Relaxed point defects in CaSi2O5 (C2/c)

Each is one defect in a periodic cell, named by the atoms that it adds and removes. Nearby atoms may have rearranged, and its site needn't be the most stable one. Unless it was free, the lattice is the bulk crystal's, which may come from another functional.

One interstitial Cl atom (Ca12ClO60Si24, charge -1), loosely relaxed in r2SCAN:
97
Lattice="6.3558 -8.3929 -0.0093 2.592 8.3929 -6.0277 3.7638 8.3929 6.0184" pbc="T T T"
O 8.276 3.67 -4.554
Ca 5.282 5.693 -4.631
O 4.713 7.958 -4.617
Si 8.331 -1.585 -4.514
Ca 8.259 1.429 -4.475
Si 5.125 2.652 -4.502
O 4.172 1.676 -3.591
O 5.925 3.686 -3.551
O 7.387 5.787 -3.559
O 4.089 10.105 -3.547
O 2.654 7.765 -3.343
Si 4.563 -0.003 -2.977
Si 7.66 4.191 -3.014
Si 4.478 8.383 -3.014
O 6.316 9.013 -2.683
O 6.272 0.605 -2.607
O 7.932 2.594 -2.475
O 9.392 4.694 -2.482
O 2.964 4.76 -2.456
O 4.873 6.663 -2.481
O 4.9 -1.681 -2.367
Ca 7.27 -1.506 -1.738
Ca 7.056 6.954 -1.558
O 6.991 -3.718 -1.521
Si 7.062 1.573 -1.516
Ca 3.823 2.733 -1.461
O 7.044 4.715 -1.476
Si 3.89 5.743 -1.547
Si 10.191 5.73 -1.531
Si 6.988 9.967 -1.515
O 3.929 0.46 -1.435
Ca 10.041 2.683 -1.407
O 4.265 8.811 -1.408
O 8.431 0.883 -0.93
O 2.735 -1.674 -0.764
O 1.491 0.554 -0.674
O 6.05 2.564 -0.656
O 5.983 10.916 -0.657
O 6.014 -5.886 -0.642
O 2.954 6.741 -0.637
O 9.222 6.7 -0.626
O 4.616 -3.609 -0.511
O 4.684 4.752 -0.53
O 11.046 4.772 -0.531
O 7.778 8.95 -0.507
Si 6.346 -4.193 0.007
Si 3.055 -0.036 -0.012
Cl 6.374 0.002 0.006
Si 6.38 4.179 -0.01
Si 3.319 8.413 0.01
Si 9.541 8.386 -0.007
Si 6.362 12.583 -0.001
O 1.686 3.629 0.538
O 8.109 3.595 0.505
O 11.302 7.822 0.495
O 8.033 12.002 0.516
O 6.676 -2.572 0.645
O 3.416 1.637 0.639
O 6.713 5.872 0.641
O 9.858 10.073 0.612
O 4.878 7.826 0.683
O 6.742 14.251 0.655
O 9.983 1.66 0.751
O 4.306 -0.909 0.894
O 8.799 -0.473 1.427
Si 5.664 -1.586 1.508
Si 2.482 2.635 1.55
Si 8.889 2.592 1.529
O 5.736 3.705 1.519
Ca 2.554 5.646 1.463
Ca 8.883 5.607 1.492
O 8.925 7.883 1.495
Ca 5.822 9.812 1.478
O 5.708 12.065 1.498
Si 5.766 6.818 1.571
Ca 5.441 1.499 1.752
O 11.058 5.806 2.288
O 7.826 1.667 2.362
O 4.743 5.876 2.426
O 3.407 3.615 2.463
O 9.687 3.609 2.527
O 6.632 7.814 2.52
O 6.452 -0.623 2.604
Si 8.163 -0.01 2.97
Si 5.094 4.227 3.034
Si 5.044 12.548 2.994
O 9.861 0.567 3.492
O 6.803 4.77 3.487
O 8.553 -1.69 3.583
O 5.393 10.897 3.6
O 5.436 2.579 3.736
O 7.566 0.496 4.517
Ca 7.612 2.772 4.52
O 4.422 4.709 4.527
Si 7.599 5.788 4.485
Ca 4.306 6.963 4.547
Si 4.369 9.955 4.453

One interstitial Cl atom (Ca12ClO60Si24, charge +1), loosely relaxed in r2SCAN:
97
Lattice="6.3558 -8.3929 -0.0093 2.592 8.3929 -6.0277 3.7638 8.3929 6.0184" pbc="T T T"
Si 8.305 -1.577 -4.568
Ca 8.272 1.435 -4.531
Si 5.109 2.625 -4.51
O 8.272 3.689 -4.54
Ca 5.127 5.62 -4.537
O 5.038 7.902 -4.544
O 4.112 1.673 -3.625
O 7.268 5.818 -3.608
O 4.102 10.063 -3.622
O 5.939 3.607 -3.506
O 2.724 7.784 -3.478
Si 4.499 0.005 -3.015
Si 7.655 4.201 -3.018
Si 4.472 8.395 -3.01
O 6.21 0.655 -2.647
O 2.982 4.802 -2.482
O 9.37 4.791 -2.53
O 6.224 9.008 -2.541
O 4.889 -1.649 -2.361
O 8.038 2.581 -2.43
O 4.847 6.73 -2.395
Ca 7.25 -1.5 -1.801
Si 6.951 1.694 -1.649
O 6.995 -3.702 -1.534
O 3.901 0.492 -1.456
Ca 3.801 2.78 -1.489
Ca 10.171 2.778 -1.485
O 7.039 4.711 -1.494
Si 3.867 5.764 -1.51
Si 10.197 5.773 -1.521
Ca 7.035 6.963 -1.503
O 3.904 8.889 -1.473
Si 6.997 9.976 -1.459
O 7.942 0.666 -0.741
O 6.003 2.589 -0.686
O 6.008 -5.874 -0.637
O 2.842 -1.65 -0.637
O 1.457 0.561 -0.576
O 2.9 6.734 -0.606
O 9.211 6.719 -0.627
O 5.987 10.917 -0.607
O 4.661 -3.611 -0.518
O 4.678 4.773 -0.514
O 11.023 4.769 -0.538
O 7.815 8.954 -0.502
Si 6.345 -4.194 -0.007
Si 3.056 0.029 -0.034
Cl 6.366 0.011 -0.005
Si 6.367 4.198 -0.001
Si 3.318 8.361 0.049
Si 9.534 8.396 -0.005
Si 6.355 12.594 -0.002
O 1.683 3.625 0.521
O 8.055 3.605 0.506
O 11.249 7.838 0.493
O 8.042 12.022 0.529
O 9.878 1.649 0.641
O 3.459 1.662 0.618
O 6.71 5.876 0.635
O 4.91 7.835 0.58
O 9.857 10.072 0.613
O 6.722 14.27 0.605
O 6.703 -2.576 0.667
O 4.762 -0.646 0.743
O 8.818 -0.49 1.454
Si 2.492 2.633 1.519
Si 8.853 2.596 1.502
O 5.723 3.702 1.529
Ca 2.545 5.616 1.504
Ca 8.874 5.61 1.49
Si 5.749 6.819 1.544
O 8.88 7.881 1.492
Ca 5.73 9.834 1.525
O 5.712 12.083 1.504
Si 5.755 -1.681 1.633
Ca 5.456 1.501 1.811
O 11.058 5.818 2.266
O 7.825 1.65 2.357
O 4.72 5.879 2.391
O 3.379 3.596 2.487
O 9.695 3.587 2.491
O 6.565 7.815 2.539
O 6.505 -0.656 2.638
Si 8.217 -0.002 3.013
Si 5.083 4.231 3.035
Si 11.391 4.164 2.977
O 9.911 0.579 3.481
O 6.777 4.811 3.524
O 8.604 -1.667 3.626
O 5.398 10.909 3.629
O 5.418 2.581 3.755
O 7.592 0.515 4.523
Ca 7.605 2.784 4.521
O 4.406 4.709 4.52
Si 7.625 5.797 4.512
Ca 4.401 6.957 4.498
Si 4.377 9.967 4.481

One interstitial Cl atom (Ca12ClO60Si24, atomic moments summing to 0.9 μB), loosely relaxed in r2SCAN:
97
Lattice="6.3558 -8.3929 -0.0093 2.592 8.3929 -6.0277 3.7638 8.3929 6.0184" pbc="T T T"
Ca 5.198 5.652 -4.59
O 4.845 7.924 -4.583
Si 8.314 -1.574 -4.539
Ca 8.259 1.439 -4.503
Si 5.112 2.641 -4.504
O 8.259 3.683 -4.548
O 4.135 1.675 -3.61
O 7.316 5.804 -3.582
O 4.09 10.09 -3.585
O 5.922 3.649 -3.522
O 2.681 7.783 -3.404
Si 4.528 0.004 -2.995
Si 7.652 4.199 -3.016
Si 4.475 8.395 -3.011
O 6.239 0.637 -2.628
O 6.271 9.008 -2.617
O 7.987 2.594 -2.451
O 9.382 4.75 -2.511
O 2.971 4.785 -2.47
O 4.894 -1.661 -2.365
O 4.86 6.7 -2.436
Ca 7.275 -1.49 -1.773
Si 7.021 1.618 -1.576
O 6.989 -3.7 -1.525
Ca 3.826 2.758 -1.481
O 7.046 4.715 -1.483
Si 3.881 5.753 -1.528
Si 10.193 5.757 -1.527
Ca 7.046 6.959 -1.528
Si 6.991 9.972 -1.49
O 3.915 0.479 -1.443
Ca 10.104 2.746 -1.439
O 4.107 8.866 -1.438
O 8.253 0.736 -0.895
O 2.793 -1.657 -0.694
O 6.044 2.57 -0.666
O 6.006 -5.873 -0.64
O 1.468 0.562 -0.624
O 2.935 6.734 -0.617
O 9.217 6.713 -0.625
O 5.984 10.916 -0.632
O 4.632 -3.604 -0.514
O 4.688 4.756 -0.532
O 11.031 4.769 -0.537
O 7.799 8.954 -0.509
Si 6.335 -4.184 0.001
Si 3.056 0.007 -0.017
Cl 6.364 0.005 0.001
Si 6.378 4.188 -0.005
Si 3.304 8.39 0.024
Si 9.535 8.395 -0.006
Si 6.355 12.592 -0.002
O 1.669 3.642 0.539
O 8.082 3.606 0.509
O 11.268 7.837 0.499
O 8.036 12.02 0.525
O 3.421 1.665 0.623
O 6.708 5.876 0.638
O 4.891 7.835 0.629
O 9.852 10.078 0.613
O 6.727 14.268 0.628
O 6.667 -2.564 0.66
O 9.922 1.661 0.692
O 4.465 -0.726 0.889
O 8.801 -0.475 1.44
Si 2.476 2.645 1.535
Si 8.868 2.6 1.522
O 5.725 3.704 1.521
Ca 2.53 5.639 1.489
Ca 8.877 5.614 1.493
O 8.894 7.886 1.493
Ca 5.764 9.825 1.508
O 5.707 12.078 1.501
Si 5.691 -1.614 1.571
Si 5.751 6.821 1.556
Ca 5.434 1.495 1.773
O 11.057 5.816 2.277
O 7.819 1.664 2.361
O 4.723 5.878 2.403
O 3.386 3.612 2.476
O 9.691 3.602 2.513
O 6.589 7.813 2.536
O 6.475 -0.636 2.626
Si 8.186 0.001 2.993
Si 5.081 4.23 3.029
Si 11.395 4.166 2.986
O 9.887 0.583 3.48
O 6.785 4.796 3.503
O 8.579 -1.67 3.609
O 5.398 10.911 3.62
O 5.421 2.582 3.74
O 7.581 0.51 4.523
Ca 7.6 2.782 4.521
O 4.413 4.712 4.523
Si 7.61 5.797 4.493
Ca 4.36 6.965 4.515
Si 4.37 9.968 4.468
